Relaxed structures from a DFT study of CHF3 adsorbed on Si(100)-(2×1), with one F on each dimer atom

They can include metastable forms and reference structures, such as a clean host or a free molecule. Learned potentials proposed many of the starting structures, and made any amorphous part.

A slab (CF11H17Si56), relaxed in r2SCAN+rVV10 with the first 32 atoms held:
85
Lattice="10.8715 0 0 0 10.8715 0 0 0 27" pbc="T T F"
H 0.805 0.805 5.004
H 6.24 0.804 5
H 1.912 1.912 5.004
H 7.35 1.914 5
H 3.523 3.523 5.004
H 8.957 3.522 5
H 4.63 4.63 5.004
H 10.068 4.632 5
H 0.804 6.24 5
H 6.241 6.241 5.004
H 7.348 7.348 5.004
H 1.914 7.35 5
H 3.522 8.957 5
H 8.959 8.959 5.004
H 4.632 10.068 5
H 10.066 10.066 5.004
Si 0 0 5.927
Si 5.436 0 5.927
Si 2.718 2.718 5.927
Si 8.154 2.718 5.927
Si 0 5.436 5.927
Si 5.436 5.436 5.927
Si 2.718 8.154 5.927
Si 8.154 8.154 5.927
Si 4.077 1.359 7.286
Si 9.513 1.359 7.286
Si 1.359 4.077 7.286
Si 6.795 4.077 7.286
Si 4.077 6.795 7.286
Si 9.513 6.795 7.286
Si 1.359 9.513 7.286
Si 6.795 9.513 7.286
Si 8.133 0.024 8.642
Si 5.456 2.7 8.643
Si 10.849 2.739 8.642
Si 8.172 5.416 8.643
Si 2.701 5.455 8.643
Si 0.022 8.134 8.642
Si 5.417 8.171 8.643
Si 2.738 10.85 8.642
Si 1.356 1.358 9.925
Si 4.081 4.08 9.934
Si 6.792 6.791 9.934
Si 9.514 9.516 9.924
Si 6.796 1.364 10.071
Si 9.508 4.076 10.071
Si 1.363 6.795 10.069
Si 4.078 9.509 10.068
Si 2.714 2.717 11.247
Si 8.155 8.158 11.247
Si 0 0.001 11.256
Si 5.44 5.432 11.274
Si 5.436 0.001 11.454
Si 8.147 2.725 11.473
Si 0 5.436 11.454
Si 2.724 8.148 11.466
Si 9.568 1.304 12.728
Si 4.017 1.415 12.712
Si 1.412 4.018 12.717
Si 4.137 6.735 12.746
Si 9.458 6.856 12.712
Si 6.855 9.46 12.716
Si 1.305 9.567 12.723
Si 6.736 4.136 12.761
Si 2.218 0.502 13.922
Si 0.506 2.214 13.927
Si 4.921 3.202 13.945
Si 3.208 4.923 13.936
Si 7.67 5.952 13.945
Si 5.949 7.665 13.936
Si 10.371 8.655 13.922
Si 8.659 10.367 13.927
F 2.612 0.109 15.426
F 0.123 2.606 15.432
F 5.295 2.723 15.426
F 2.74 5.329 15.42
F 8.15 5.579 15.425
F 5.543 8.133 15.419
F 10.764 8.26 15.425
F 8.267 10.749 15.432
F 5.425 5.45 16.067
H 4.264 6.612 17.226
C 5.04 5.853 17.313
F 6.12 6.323 17.929
F 4.601 4.777 17.96

A slab (CF11H17Si56), relaxed in r2SCAN+rVV10 with the first 32 atoms held:
85
Lattice="10.8715 0 0 0 10.8715 0 0 0 27" pbc="T T F"
H 0.805 0.805 5.004
H 6.24 0.804 5
H 1.912 1.912 5.004
H 7.35 1.914 5
H 3.523 3.523 5.004
H 8.957 3.522 5
H 4.63 4.63 5.004
H 10.068 4.632 5
H 0.804 6.24 5
H 6.241 6.241 5.004
H 7.348 7.348 5.004
H 1.914 7.35 5
H 3.522 8.957 5
H 8.959 8.959 5.004
H 4.632 10.068 5
H 10.066 10.066 5.004
Si 0 0 5.927
Si 5.436 0 5.927
Si 2.718 2.718 5.927
Si 8.154 2.718 5.927
Si 0 5.436 5.927
Si 5.436 5.436 5.927
Si 2.718 8.154 5.927
Si 8.154 8.154 5.927
Si 4.077 1.359 7.286
Si 9.513 1.359 7.286
Si 1.359 4.077 7.286
Si 6.795 4.077 7.286
Si 4.077 6.795 7.286
Si 9.513 6.795 7.286
Si 1.359 9.513 7.286
Si 6.795 9.513 7.286
Si 8.131 0.02 8.642
Si 5.453 2.698 8.644
Si 10.856 2.737 8.643
Si 8.177 5.416 8.642
Si 2.699 5.453 8.644
Si 0.02 8.131 8.642
Si 5.416 8.177 8.642
Si 2.738 10.855 8.643
Si 1.364 1.364 9.937
Si 4.072 4.072 9.936
Si 6.798 6.798 9.923
Si 9.51 9.51 9.923
Si 6.79 1.358 10.069
Si 9.519 4.077 10.069
Si 1.359 6.79 10.069
Si 4.078 9.518 10.069
Si 5.439 5.439 11.243
Si 10.869 10.868 11.244
Si 2.719 2.718 11.283
Si 8.154 8.153 11.256
Si 5.43 0.006 11.471
Si 8.157 2.716 11.451
Si 0.007 5.429 11.471
Si 2.717 8.156 11.451
Si 9.569 1.298 12.712
Si 6.745 4.137 12.708
Si 4.138 6.744 12.709
Si 9.459 6.849 12.726
Si 6.85 9.458 12.726
Si 1.298 9.568 12.711
Si 4.018 1.413 12.762
Si 1.414 4.017 12.762
Si 2.202 0.482 13.948
Si 0.484 2.201 13.948
Si 4.952 3.237 13.931
Si 3.238 4.95 13.931
Si 7.65 5.938 13.922
Si 5.939 7.649 13.922
Si 10.371 8.658 13.924
Si 8.659 10.37 13.924
F 10.868 2.581 15.425
F 5.412 2.898 15.433
F 2.898 5.408 15.434
F 8.026 5.543 15.429
F 5.545 8.025 15.429
F 10.764 8.271 15.428
F 8.271 10.764 15.427
F 2.582 10.865 15.424
F 2.723 2.716 16.043
C 2.99 3.005 17.349
H 3.776 3.757 17.4
F 3.357 1.873 17.941
F 1.861 3.439 17.901
